Relaxed structures from a DFT study of interstitial H in amorphous In-Zn oxide (In:Zn = 1:3)

They can include metastable forms and reference structures, such as a clean host or a free molecule. Learned potentials proposed many of the starting structures, and made any amorphous part.

A periodic cell (HIn18O81Zn54, charge +1), relaxed in HSE06:
154
Lattice="12.2725 0 0 0 12.2725 0 0 0 12.2725" pbc="T T T"
Zn 2.073 0.539 0.101
O 9.933 6.36 0.119
O 0.218 9.112 0.145
O 6.911 1.855 0.185
Zn 2.323 9.327 0.254
In 8.92 1.487 0.379
Zn 3.267 3.158 0.414
O 0.027 12.161 0.365
Zn 5.419 5.032 0.642
O 4.704 6.845 0.59
Zn 9.161 8.149 0.616
O 9.388 10.199 0.596
In 10.524 4.504 0.847
O 10.793 2.365 0.888
O 0.337 4.513 1.181
O 7.276 5.307 1.248
O 1.965 7.502 1.281
Zn 5.283 11.062 1.405
O 3.916 9.642 1.517
O 2.125 1.938 1.553
H 11.121 1.92 1.728
Zn 5.76 2.238 1.719
O 4.528 3.73 1.81
Zn 12.147 8.701 1.989
O 8.929 0.471 2.177
Zn 1.077 5.986 2.23
O 7.078 10.652 2.33
O 5.082 0.473 2.357
Zn 7.227 6.849 2.368
In 3.808 7.493 2.414
Zn 0.203 11.907 2.362
Zn 0.714 2.913 2.461
O 8.757 8.064 2.54
Zn 9.337 10.706 2.498
O 9.935 4.673 2.816
Zn 3.279 1.037 2.931
Zn 7.939 4.244 2.876
O 11.43 10.283 2.895
Zn 7.117 0.33 3.005
O 11.814 1.349 3.034
O 2.782 5.749 3.133
O 11.99 7.157 3.149
O 7.113 2.562 3.16
Zn 3.251 10.247 3.24
O 2.059 11.742 3.241
O 5.743 7.543 3.404
In 9.91 6.747 3.733
Zn 10.012 0.871 3.786
In 6.619 9.386 3.82
In 3.788 4.192 3.872
O 2.747 8.475 3.975
O 7.946 5.828 4.091
O 0.508 3.601 4.345
O 3.915 2.166 4.422
Zn 10.838 3.921 4.384
O 9.388 11.352 4.477
Zn 1.031 7.838 4.554
O 4.776 10.117 4.596
O 6.693 0.344 4.926
O 5.542 4.549 4.887
In 6.17 2.494 5.049
Zn 0.026 1.77 5.114
Zn 6.246 6.346 5.117
Zn 1.618 11.415 5.145
O 10.264 2.212 5.191
In 11.023 10.256 5.193
O 10.27 8.198 5.265
Zn 4.972 11.924 5.276
O 0.748 9.592 5.549
O 12.121 12.11 5.537
O 10.329 5.327 5.646
Zn 3.75 8.583 5.583
O 7.497 9.472 5.69
Zn 1.091 4.729 5.91
Zn 8.391 4.915 5.877
Zn 8.023 11.448 5.908
O 2.979 4.288 5.957
O 3.219 12.21 6.043
O 0.945 6.672 6.084
O 7.684 3.187 6.388
Zn 11.398 6.993 6.358
O 5.015 7.34 6.369
In 3.212 2.246 6.55
O 7.662 6.484 6.735
O 5.246 1.831 6.931
O 1.155 1.906 6.885
Zn 4.068 5.57 6.896
In 8.885 8.273 6.917
Zn 6.018 8.999 6.907
In 9.37 2.036 7.054
Zn 0.175 0.177 7.438
O 3.267 9.157 7.448
Zn 1.249 9.323 7.383
O 10.109 10.039 7.395
O 8.234 0.28 7.534
O 5.71 10.9 7.508
O 0.184 4.575 7.768
Zn 10.527 5.027 7.779
In 3.588 11.21 7.833
Zn 6.406 3.134 7.967
O 10.342 7.004 8.021
Zn 6.268 0.52 8.122
O 5.492 4.784 8.115
O 10.914 1.083 8.18
O 1.486 11.187 8.153
O 9.447 3.625 8.425
O 7.314 8.511 8.44
O 2.904 6.103 8.513
Zn 0.934 6.269 8.526
In 6.814 6.356 8.65
In 0.747 2.808 8.784
O 2.943 3.072 8.785
O 0.586 8.257 8.794
Zn 11.101 9.144 8.844
In 9.65 11.861 9.071
In 3.624 7.974 9.177
Zn 6.487 10.229 9.252
O 4.344 0.043 9.396
O 6.63 1.915 9.53
In 4.061 4.725 9.759
Zn 3.204 1.546 9.915
O 5.178 6.742 9.926
O 11.466 10.963 9.869
Zn 1.108 11.46 10.04
Zn 9.97 2.945 10.106
O 8.338 6.315 10.063
O 4.948 9.391 10.1
O 8.163 10.721 10.055
O 1.239 1.154 10.223
Zn 8.408 8.54 10.156
Zn 10.365 6.603 10.309
O 0.001 6.125 10.419
O 11.893 3.238 10.562
O 10.303 8.577 10.569
O 9.854 0.999 10.845
Zn 0.543 7.953 10.836
O 2.526 8.051 10.935
Zn 4.213 10.957 10.929
Zn 7.092 3.194 10.957
Zn 5.672 0.985 11.167
O 5.537 4.237 11.157
Zn 11.814 1.408 11.442
Zn 0.706 4.63 11.438
O 2.673 4.67 11.498
Zn 5.617 7.909 11.459
O 2.398 11.055 11.509
O 3.836 1.532 11.741
O 8.942 3.667 11.673
Zn 8.139 5.598 11.813
In 11.114 10.53 11.842
O 7.411 8.473 11.89
O 5.901 11.414 11.867
Zn 7.609 10.486 12.013
Zn 2.884 6.521 12.088

A periodic cell (HIn18O81Zn54, charge +1), relaxed in r2SCAN:
154
Lattice="12.2725 0 0 0 12.2725 0 0 0 12.2725" pbc="T T T"
Zn 2.065 0.547 0.086
O 0.234 9.112 0.122
O 6.945 1.861 0.206
O 9.921 6.404 0.169
Zn 2.327 9.341 0.25
In 8.985 1.559 0.438
Zn 3.261 3.159 0.411
O 0.021 12.121 0.359
Zn 5.407 5.019 0.631
O 4.704 6.836 0.596
O 9.39 10.159 0.629
Zn 9.099 8.141 0.7
In 10.544 4.495 0.819
O 10.859 2.415 0.898
O 0.377 4.555 1.172
O 7.273 5.266 1.242
O 1.958 7.519 1.293
Zn 5.246 11.074 1.402
O 2.099 1.936 1.547
O 3.907 9.64 1.508
Zn 5.759 2.245 1.705
O 4.514 3.731 1.82
Zn 12.173 8.663 1.953
H 11.297 1.618 2.089
O 8.942 0.468 2.215
Zn 1.079 6.002 2.245
O 7.063 10.672 2.259
Zn 0.249 11.79 2.312
O 5.069 0.486 2.354
Zn 0.692 2.953 2.395
Zn 7.158 6.769 2.384
In 3.811 7.505 2.427
Zn 9.395 10.74 2.497
O 8.617 8.093 2.627
O 9.944 4.691 2.808
Zn 3.269 1.047 2.928
O 11.744 1.243 2.936
Zn 7.976 4.208 2.874
O 11.437 10.235 2.901
Zn 7.105 0.322 2.985
O 7.111 2.555 3.158
O 2.761 5.772 3.174
O 11.978 7.156 3.153
O 2.057 11.739 3.224
Zn 3.292 10.267 3.252
O 5.726 7.514 3.437
In 9.886 6.748 3.736
In 6.74 9.339 3.757
Zn 9.954 0.851 3.862
In 3.768 4.187 3.877
O 2.746 8.505 3.987
O 7.931 5.785 4.099
O 0.499 3.532 4.316
O 3.914 2.154 4.427
Zn 10.835 3.928 4.363
Zn 1.032 7.851 4.545
O 9.371 11.323 4.488
O 4.844 10.089 4.552
O 6.708 0.336 4.918
O 5.509 4.552 4.942
In 6.159 2.484 5.053
Zn 6.253 6.336 5.143
Zn 1.629 11.412 5.136
Zn 0.041 1.809 5.222
O 10.29 2.213 5.191
In 11.023 10.245 5.208
O 10.272 8.184 5.267
Zn 4.994 11.887 5.256
O 12.128 12.144 5.497
O 10.341 5.315 5.646
Zn 3.796 8.581 5.566
O 0.756 9.605 5.551
O 7.508 9.465 5.693
Zn 1.073 4.72 5.9
Zn 8.405 4.9 5.887
Zn 8.004 11.432 5.933
O 2.947 4.272 5.962
O 3.236 12.189 6.016
O 0.95 6.661 6.061
O 7.687 3.181 6.387
Zn 11.408 6.982 6.356
O 5.026 7.329 6.399
In 3.224 2.232 6.572
O 7.679 6.474 6.737
O 1.165 1.876 6.912
Zn 4.08 5.545 6.87
In 8.892 8.278 6.931
Zn 6.022 9.004 6.903
O 5.262 1.821 6.952
In 9.368 2.045 7.065
Zn 0.162 0.137 7.434
O 3.272 9.159 7.423
Zn 1.258 9.319 7.375
O 10.135 10.054 7.37
O 8.238 0.276 7.548
O 5.73 10.901 7.503
O 0.173 4.562 7.753
Zn 10.519 5.041 7.807
In 3.597 11.211 7.834
Zn 6.425 3.129 7.986
O 10.359 7.011 8.024
O 5.498 4.776 8.109
Zn 6.264 0.511 8.154
O 10.946 1.116 8.177
O 1.486 11.188 8.16
O 9.427 3.643 8.44
O 2.901 6.092 8.491
Zn 0.933 6.255 8.508
O 7.322 8.524 8.452
In 6.82 6.362 8.657
In 0.723 2.782 8.804
O 2.941 3.062 8.782
O 0.611 8.246 8.786
Zn 11.128 9.159 8.815
In 9.646 11.903 9.115
In 3.63 7.97 9.16
Zn 6.505 10.245 9.269
O 4.362 0.06 9.396
O 6.655 1.911 9.543
In 4.057 4.72 9.754
O 11.476 10.976 9.832
Zn 3.223 1.56 9.934
O 5.181 6.731 9.946
Zn 9.967 2.949 10.114
O 8.355 6.356 10.083
O 4.957 9.395 10.093
O 8.169 10.724 10.103
Zn 1.099 11.49 10.052
Zn 8.412 8.57 10.191
O 1.256 1.172 10.295
Zn 10.366 6.623 10.328
O 12.264 6.134 10.411
O 10.324 8.606 10.54
O 11.885 3.267 10.563
Zn 0.559 7.958 10.82
O 9.865 1.021 10.855
O 2.541 8.048 10.94
Zn 4.218 10.961 10.925
Zn 7.11 3.206 10.964
Zn 5.701 0.999 11.187
O 5.514 4.191 11.167
Zn 0.711 4.645 11.428
O 2.673 4.672 11.5
Zn 5.611 7.914 11.467
O 2.405 11.061 11.502
Zn 11.81 1.48 11.567
O 8.924 3.712 11.641
O 3.858 1.532 11.761
Zn 8.134 5.62 11.82
In 11.088 10.498 11.803
O 7.396 8.483 11.919
O 5.892 11.425 11.866
Zn 2.872 6.519 12.1
Zn 7.59 10.501 12.095

A periodic cell (HIn18O81Zn54, charge +1), relaxed in HSE06:
154
Lattice="12.2725 0 0 0 12.2725 0 0 0 12.2725" pbc="T T T"
Zn 2.073 0.554 0.074
O 9.956 6.355 0.116
O 0.218 9.112 0.136
O 6.952 1.849 0.213
Zn 2.328 9.332 0.247
Zn 3.279 3.161 0.412
O 0.037 12.135 0.363
In 8.982 1.555 0.45
Zn 5.424 5.035 0.642
O 4.708 6.849 0.593
Zn 9.174 8.141 0.609
O 9.395 10.192 0.598
In 10.544 4.486 0.834
O 10.84 2.42 0.889
O 0.371 4.55 1.179
O 7.276 5.321 1.249
O 1.976 7.518 1.282
Zn 5.281 11.065 1.407
O 3.917 9.647 1.523
O 2.111 1.942 1.551
Zn 5.775 2.244 1.721
O 4.533 3.73 1.817
Zn 12.146 8.678 1.97
H 11.286 1.623 2.081
O 8.931 0.459 2.216
Zn 1.096 6.007 2.234
O 7.075 10.646 2.329
Zn 0.24 11.804 2.327
O 5.085 0.478 2.358
Zn 0.698 2.947 2.406
Zn 7.228 6.865 2.365
In 3.815 7.503 2.417
O 8.765 8.068 2.532
Zn 9.336 10.689 2.5
O 9.94 4.692 2.811
Zn 3.281 1.047 2.922
O 11.733 1.261 2.922
Zn 7.942 4.257 2.868
O 11.428 10.249 2.906
Zn 7.11 0.323 3.006
O 2.793 5.756 3.146
O 7.118 2.576 3.17
O 11.999 7.155 3.15
Zn 3.256 10.253 3.246
O 2.055 11.746 3.238
O 5.744 7.548 3.409
In 9.913 6.744 3.716
In 6.614 9.394 3.829
Zn 9.967 0.823 3.86
In 3.795 4.189 3.871
O 2.745 8.483 3.979
O 7.945 5.831 4.094
O 0.486 3.525 4.331
O 3.919 2.163 4.424
Zn 10.817 3.908 4.363
O 9.377 11.31 4.502
Zn 1.026 7.852 4.555
O 4.772 10.124 4.603
O 6.704 0.341 4.933
O 5.529 4.553 4.921
In 6.172 2.494 5.052
Zn 6.249 6.35 5.118
Zn 1.618 11.43 5.146
O 10.276 2.196 5.2
In 11.02 10.234 5.212
Zn 0.022 1.82 5.263
O 10.271 8.167 5.256
Zn 4.982 11.925 5.298
O 12.121 12.147 5.507
Zn 3.749 8.581 5.586
O 0.752 9.611 5.555
O 10.336 5.291 5.654
O 7.492 9.458 5.697
Zn 1.086 4.725 5.899
Zn 8.394 4.915 5.877
Zn 8.014 11.428 5.941
O 2.964 4.273 5.953
O 3.218 12.215 6.049
O 0.94 6.663 6.065
O 7.686 3.185 6.389
Zn 11.392 6.967 6.358
O 5.01 7.336 6.372
In 3.221 2.241 6.56
O 7.659 6.479 6.736
O 5.252 1.827 6.935
O 1.169 1.886 6.941
Zn 4.077 5.551 6.888
In 8.891 8.255 6.912
Zn 6.017 8.988 6.915
In 9.354 2.031 7.066
O 10.132 10.007 7.346
Zn 0.152 0.143 7.445
O 3.262 9.157 7.45
Zn 1.248 9.325 7.388
O 5.707 10.896 7.501
O 8.227 0.275 7.558
O 0.198 4.561 7.758
Zn 10.538 5 7.78
In 3.581 11.205 7.837
Zn 6.412 3.128 7.978
O 10.341 6.975 8.022
Zn 6.251 0.514 8.145
O 5.498 4.78 8.119
O 10.907 1.076 8.17
O 1.479 11.189 8.168
O 9.445 3.614 8.434
O 7.32 8.511 8.438
O 2.909 6.098 8.505
Zn 0.937 6.264 8.521
In 6.819 6.354 8.654
In 0.77 2.811 8.819
O 2.961 3.068 8.793
O 0.576 8.254 8.785
Zn 11.098 9.168 8.835
In 9.632 11.923 9.141
In 3.629 7.968 9.174
Zn 6.494 10.226 9.249
O 4.35 0.041 9.389
O 6.627 1.909 9.542
In 4.068 4.728 9.763
Zn 3.234 1.55 9.931
O 5.183 6.738 9.931
O 11.455 10.977 9.856
Zn 9.974 2.951 10.124
O 8.34 6.338 10.067
O 4.953 9.388 10.094
O 8.163 10.721 10.062
Zn 1.093 11.495 10.057
Zn 8.41 8.537 10.16
O 1.264 1.176 10.293
Zn 10.373 6.606 10.291
O 0.01 6.132 10.407
O 11.902 3.264 10.551
O 10.31 8.584 10.558
Zn 0.545 7.961 10.822
O 9.853 1.017 10.873
O 2.529 8.05 10.929
Zn 4.22 10.958 10.924
Zn 7.095 3.188 10.969
Zn 5.706 0.984 11.203
O 5.524 4.216 11.169
Zn 0.713 4.65 11.438
O 2.68 4.675 11.498
Zn 5.624 7.911 11.46
O 2.407 11.055 11.504
Zn 11.801 1.486 11.564
O 8.91 3.697 11.639
O 3.864 1.531 11.757
Zn 8.155 5.604 11.815
In 11.11 10.528 11.829
O 7.415 8.475 11.896
O 5.903 11.408 11.869
Zn 7.615 10.489 12.025
Zn 2.89 6.526 12.089

A periodic cell (HIn18O81Zn54, charge +1), relaxed in r2SCAN:
154
Lattice="12.2725 0 0 0 12.2725 0 0 0 12.2725" pbc="T T T"
Zn 2.016 0.506 0.042
O 0.234 9.109 0.113
O 9.871 6.431 0.152
Zn 2.345 9.333 0.24
In 8.966 1.671 0.315
O 6.909 1.836 0.263
Zn 3.214 3.124 0.401
O 12.225 12.128 0.37
O 4.678 6.782 0.612
O 9.376 10.157 0.613
Zn 5.368 4.951 0.688
Zn 9.085 8.158 0.688
O 10.856 2.494 0.842
In 10.519 4.569 0.812
O 0.341 4.564 1.13
O 7.244 5.259 1.262
O 1.916 7.519 1.341
O 1.96 1.919 1.438
O 3.953 9.635 1.48
Zn 5.3 11.124 1.474
Zn 5.715 2.058 1.819
O 4.504 3.599 1.821
Zn 12.27 8.591 1.949
O 9.282 0.464 2.053
Zn 0.244 2.678 2.074
H 10.118 0.928 2.285
Zn 1.088 5.883 2.318
Zn 0.163 11.807 2.324
Zn 7.17 6.786 2.389
In 3.82 7.516 2.427
O 7.18 10.857 2.358
Zn 9.465 10.571 2.525
O 4.849 0.397 2.553
O 8.629 8.138 2.632
O 9.919 4.678 2.805
Zn 3.02 1.109 2.883
Zn 7.946 4.181 2.881
O 11.435 10.161 2.921
O 7.204 2.43 3.144
Zn 7.565 0.383 3.189
O 11.878 1.195 3.227
O 2.814 5.775 3.161
O 11.989 7.107 3.183
Zn 3.238 10.262 3.184
O 1.976 11.694 3.208
O 5.748 7.561 3.422
In 9.886 6.728 3.719
In 6.727 9.402 3.753
In 3.746 4.15 3.857
O 2.744 8.512 3.978
O 7.928 5.787 4.085
O 0.546 3.711 4.255
Zn 10.882 3.936 4.344
Zn 10.434 0.594 4.441
O 3.834 2.124 4.415
O 4.833 10.139 4.477
O 9.324 11.304 4.49
Zn 1.053 7.829 4.557
Zn 4.826 12.107 4.669
O 5.584 4.491 4.761
O 6.697 0.35 4.935
Zn 0.265 1.925 5.067
In 6.201 2.478 5.068
Zn 6.229 6.303 5.117
Zn 1.549 11.401 5.117
O 10.4 2.294 5.318
O 10.228 8.138 5.277
In 10.989 10.126 5.266
Zn 3.832 8.65 5.529
O 10.334 5.326 5.635
O 0.755 9.573 5.563
O 11.994 12.052 5.566
O 7.491 9.447 5.699
Zn 1.095 4.75 5.864
Zn 8.415 4.906 5.882
O 3.226 12.181 5.877
O 2.996 4.309 5.959
Zn 7.877 11.402 6.007
O 0.967 6.686 6.114
Zn 11.406 6.964 6.343
O 5.013 7.323 6.344
O 7.69 3.195 6.407
In 3.24 2.256 6.567
O 7.646 6.452 6.742
O 1.184 1.861 6.822
Zn 4.017 5.63 6.905
Zn 6.006 8.992 6.92
O 5.264 1.842 6.954
In 8.859 8.238 6.95
In 9.393 2.093 7.113
Zn 0.164 0.16 7.425
O 3.34 9.183 7.419
Zn 1.314 9.336 7.382
O 10.104 10.012 7.372
O 8.276 0.304 7.554
O 5.82 10.893 7.553
O 0.19 4.556 7.73
In 3.681 11.268 7.681
Zn 10.548 5.033 7.773
Zn 6.405 3.146 7.996
O 10.361 7.005 8.029
Zn 6.272 0.519 8.145
O 5.456 4.782 8.104
O 1.54 11.224 8.094
O 10.995 1.172 8.22
O 9.393 3.71 8.452
O 2.882 6.128 8.515
Zn 0.917 6.273 8.489
O 7.299 8.501 8.467
In 6.794 6.345 8.667
In 0.691 2.753 8.752
O 2.911 3.05 8.766
O 0.632 8.278 8.794
Zn 11.131 9.15 8.808
In 9.659 11.912 9.11
In 3.623 8.006 9.194
Zn 6.495 10.23 9.301
O 4.34 0.044 9.356
O 6.64 1.911 9.554
In 4.019 4.728 9.761
O 11.481 10.975 9.814
Zn 3.205 1.54 9.913
O 5.161 6.731 9.954
Zn 1.125 11.459 9.981
Zn 9.984 3.017 10.099
O 8.326 6.361 10.093
O 8.171 10.736 10.106
Zn 8.389 8.564 10.203
O 4.961 9.389 10.157
O 1.235 1.144 10.265
Zn 10.339 6.629 10.282
O 12.235 6.14 10.387
O 11.892 3.264 10.523
O 10.304 8.612 10.527
O 9.859 1.059 10.801
Zn 0.552 7.948 10.822
Zn 4.215 10.987 10.917
Zn 7.043 3.216 10.97
O 2.533 8.018 10.971
Zn 5.684 1.004 11.187
O 5.468 4.199 11.181
Zn 0.684 4.649 11.409
Zn 11.798 1.466 11.512
O 2.648 4.659 11.503
Zn 5.582 7.892 11.503
O 2.384 11.04 11.471
O 8.863 3.722 11.609
O 3.845 1.503 11.744
Zn 8.077 5.641 11.83
In 11.087 10.485 11.793
O 7.367 8.497 11.937
O 5.879 11.444 11.919
Zn 2.826 6.493 12.15
Zn 7.591 10.526 12.067

A periodic cell (HIn18O81Zn54, charge +1), relaxed in HSE06:
154
Lattice="12.2725 0 0 0 12.2725 0 0 0 12.2725" pbc="T T T"
Zn 2.027 0.517 0.024
O 9.916 6.361 0.08
O 0.215 9.114 0.118
Zn 2.341 9.33 0.232
In 8.967 1.68 0.329
O 6.914 1.818 0.265
Zn 3.239 3.13 0.4
O 12.254 12.152 0.383
Zn 9.218 8.151 0.535
O 4.672 6.805 0.605
O 9.388 10.189 0.596
Zn 5.396 4.983 0.702
O 10.862 2.501 0.83
In 10.533 4.557 0.835
O 0.346 4.563 1.131
O 7.254 5.351 1.278
O 1.922 7.525 1.338
O 1.973 1.929 1.428
O 3.939 9.645 1.506
Zn 5.301 11.124 1.47
Zn 5.736 2.059 1.835
O 4.532 3.607 1.813
Zn 0.015 8.582 1.958
O 9.254 0.489 2.05
Zn 0.251 2.658 2.065
H 10.096 0.924 2.293
Zn 1.117 5.875 2.317
Zn 0.141 11.803 2.349
Zn 7.279 6.937 2.363
In 3.826 7.52 2.415
O 7.161 10.805 2.407
O 8.862 8.133 2.51
O 4.848 0.394 2.551
Zn 9.414 10.319 2.569
O 9.913 4.678 2.81
Zn 3.017 1.109 2.865
Zn 7.899 4.25 2.875
O 11.442 10.139 2.929
O 2.864 5.754 3.123
Zn 7.606 0.358 3.197
O 11.864 1.197 3.231
O 7.214 2.459 3.152
O 12.025 7.089 3.191
Zn 3.186 10.249 3.192
O 1.965 11.707 3.231
O 5.782 7.628 3.378
In 9.939 6.717 3.707
In 3.793 4.15 3.849
In 6.544 9.507 3.849
O 2.742 8.48 3.972
O 7.951 5.867 4.069
O 0.519 3.703 4.284
Zn 10.434 0.56 4.424
O 3.843 2.126 4.404
Zn 10.853 3.907 4.352
O 9.332 11.264 4.494
Zn 1.043 7.83 4.575
O 4.713 10.203 4.564
O 5.625 4.5 4.738
Zn 4.791 12.189 4.68
O 6.7 0.345 4.922
Zn 0.225 1.93 5.1
In 6.239 2.487 5.063
Zn 6.232 6.34 5.077
Zn 1.54 11.425 5.138
O 10.371 2.257 5.324
O 10.235 8.124 5.271
In 10.996 10.114 5.287
O 10.326 5.306 5.642
Zn 3.756 8.639 5.566
O 0.761 9.58 5.574
O 11.986 12.052 5.58
O 7.465 9.445 5.7
O 3.018 4.305 5.94
Zn 1.109 4.752 5.863
Zn 8.399 4.932 5.866
O 3.199 12.239 5.923
Zn 7.9 11.399 6.006
O 0.958 6.688 6.127
O 4.995 7.334 6.312
O 7.698 3.206 6.407
Zn 11.393 6.95 6.359
In 3.236 2.258 6.547
O 7.62 6.464 6.735
O 1.178 1.882 6.856
O 5.264 1.855 6.921
Zn 4.022 5.627 6.917
In 8.855 8.217 6.929
Zn 5.998 8.975 6.936
In 9.376 2.073 7.116
Zn 0.147 0.181 7.441
Zn 1.291 9.35 7.408
O 10.096 9.963 7.356
O 3.317 9.18 7.454
O 8.255 0.296 7.561
O 5.787 10.879 7.557
O 0.212 4.56 7.735
Zn 10.563 4.985 7.747
In 3.661 11.261 7.679
Zn 6.392 3.143 7.984
O 10.333 6.963 8.027
Zn 6.249 0.518 8.122
O 5.46 4.786 8.114
O 1.526 11.231 8.1
O 10.935 1.119 8.223
O 9.411 3.675 8.449
O 2.895 6.134 8.525
Zn 0.925 6.284 8.5
O 7.299 8.49 8.453
In 6.794 6.338 8.662
In 0.752 2.795 8.769
O 2.94 3.062 8.773
O 0.581 8.288 8.796
Zn 11.087 9.162 8.848
In 9.632 11.93 9.146
In 3.623 8.003 9.211
O 4.327 0.028 9.342
Zn 6.484 10.219 9.288
O 6.609 1.904 9.546
In 4.038 4.741 9.774
Zn 3.217 1.533 9.904
O 5.166 6.741 9.937
O 11.45 10.97 9.852
Zn 1.109 11.465 9.984
Zn 9.991 3.01 10.11
O 8.308 6.335 10.073
O 8.16 10.73 10.083
Zn 10.344 6.6 10.231
Zn 8.374 8.533 10.172
O 4.957 9.38 10.161
O 1.241 1.15 10.258
O 12.256 6.137 10.377
O 11.909 3.265 10.504
O 10.275 8.573 10.564
O 9.852 1.055 10.827
Zn 0.53 7.954 10.823
Zn 4.213 10.984 10.906
Zn 7.027 3.188 10.972
O 2.515 8.023 10.96
Zn 5.692 0.982 11.199
O 5.499 4.244 11.184
Zn 0.69 4.655 11.414
Zn 11.798 1.477 11.503
O 2.661 4.666 11.498
Zn 5.601 7.889 11.496
O 2.384 11.037 11.467
O 8.848 3.696 11.614
O 3.853 1.506 11.733
Zn 8.097 5.615 11.822
In 11.111 10.54 11.842
O 7.394 8.475 11.927
O 5.884 11.421 11.919
Zn 7.608 10.501 12.039
Zn 2.836 6.505 12.141

A periodic cell (HIn18O81Zn54, charge -1), relaxed in r2SCAN:
154
Lattice="12.2725 0 0 0 12.2725 0 0 0 12.2725" pbc="T T T"
O 0.274 9.125 0.14
Zn 2.121 0.496 0.178
O 7.006 1.751 0.274
Zn 9.991 7.986 0.263
Zn 2.31 9.302 0.332
O 0.128 12.17 0.445
In 9.082 1.258 0.478
Zn 3.203 3.166 0.461
O 9.306 11.269 0.52
Zn 5.435 4.994 0.625
O 4.793 6.836 0.62
In 10.538 4.338 0.783
O 10.94 2.32 0.883
O 0.38 4.513 1.157
O 7.321 5.297 1.212
O 2.034 7.436 1.242
Zn 5.318 11.079 1.444
O 3.956 9.637 1.545
O 2.095 1.92 1.57
Zn 5.749 2.254 1.691
O 4.497 3.75 1.832
Zn 11.618 8.698 1.942
H 8.884 8.592 2.106
Zn 0.355 2.672 2.166
Zn 1.055 5.989 2.218
Zn 7.101 6.815 2.29
O 5.059 0.493 2.381
In 3.813 7.476 2.436
O 7.15 10.757 2.385
Zn 0.232 11.884 2.421
O 8.875 0.789 2.497
Zn 9.316 11.056 2.538
Zn 7.991 4.21 2.847
O 9.947 4.679 2.78
O 8.458 8.166 2.882
O 11.28 10.376 2.92
Zn 3.248 1.059 2.964
Zn 7.053 0.456 3.098
O 6.951 2.69 3.222
O 2.73 5.794 3.224
O 11.972 7.174 3.167
O 11.976 1.234 3.309
Zn 3.306 10.253 3.275
O 2.091 11.719 3.28
O 5.733 7.548 3.437
In 9.915 6.7 3.795
In 6.695 9.4 3.837
Zn 10.126 0.964 3.935
In 3.681 4.173 3.9
O 2.764 8.493 3.999
O 7.929 5.796 4.068
O 0.547 3.654 4.336
Zn 10.917 3.944 4.333
O 3.903 2.158 4.471
Zn 1.024 7.856 4.507
O 4.824 10.11 4.627
O 9.383 11.45 4.607
O 6.648 0.4 5.011
O 5.397 4.643 5.046
In 6.096 2.561 5.128
Zn 6.269 6.384 5.111
Zn 0.151 1.82 5.176
Zn 1.598 11.426 5.167
O 10.358 2.321 5.302
O 10.268 8.207 5.298
In 10.995 10.291 5.256
Zn 4.961 11.909 5.343
O 0.742 9.588 5.533
O 10.336 5.358 5.609
Zn 3.762 8.555 5.602
O 12.12 12.092 5.651
O 7.517 9.521 5.75
Zn 1.065 4.771 5.865
Zn 8.398 4.899 5.865
O 2.92 4.252 6.008
Zn 7.989 11.505 5.971
O 0.973 6.718 6.1
O 3.204 12.199 6.09
O 7.678 3.2 6.419
Zn 11.437 7.054 6.4
O 5.048 7.355 6.423
In 3.205 2.235 6.631
O 7.686 6.488 6.709
Zn 4.162 5.484 6.82
O 1.161 1.866 6.94
Zn 6.009 9.034 6.916
O 5.243 1.857 7.022
In 8.891 8.298 6.965
In 9.38 2.037 7.094
O 3.251 9.154 7.441
Zn 1.234 9.316 7.362
Zn 0.18 0.149 7.52
O 10.143 10.03 7.462
O 5.696 10.924 7.521
O 8.225 0.301 7.61
O 0.196 4.576 7.734
Zn 10.555 4.975 7.683
In 3.562 11.198 7.897
O 10.342 6.949 8.029
Zn 6.478 3.111 8.064
O 5.522 4.748 8.133
Zn 6.235 0.512 8.198
O 10.946 1.11 8.225
O 1.464 11.152 8.244
O 9.437 3.661 8.441
O 2.961 6.077 8.472
Zn 1 6.261 8.486
O 7.302 8.513 8.452
In 6.803 6.358 8.626
In 0.719 2.807 8.808
O 2.939 3.046 8.826
O 0.583 8.266 8.785
Zn 11.141 9.214 8.936
In 3.67 7.949 9.157
In 9.662 11.909 9.171
Zn 6.519 10.25 9.261
O 4.34 0.049 9.444
O 6.65 1.874 9.594
In 4.082 4.696 9.768
Zn 3.194 1.542 9.993
O 8.321 6.357 10.04
O 5.206 6.717 9.986
O 11.451 10.938 9.992
Zn 9.969 2.965 10.127
Zn 10.415 6.493 10.073
O 4.984 9.387 10.072
O 8.186 10.68 10.065
Zn 1.088 11.448 10.14
Zn 8.356 8.498 10.231
O 1.227 1.153 10.279
O 0.096 6.158 10.342
O 11.904 3.315 10.553
O 10.282 8.475 10.593
O 9.914 1.076 10.804
Zn 0.611 7.973 10.828
O 2.587 8.059 10.932
Zn 4.225 10.909 10.96
Zn 7.137 3.112 11.06
O 5.549 4.146 11.179
Zn 5.694 0.966 11.255
Zn 0.717 4.701 11.448
Zn 11.86 1.492 11.537
O 2.703 4.665 11.499
Zn 5.696 7.93 11.483
O 8.905 3.66 11.639
O 2.428 11.033 11.554
O 3.864 1.538 11.805
Zn 8.177 5.574 11.765
O 5.888 11.382 11.887
O 7.457 8.536 11.999
In 11.113 10.602 12.025
O 10.077 6.122 12.146
Zn 2.964 6.513 12.065
Zn 7.655 10.511 12.06
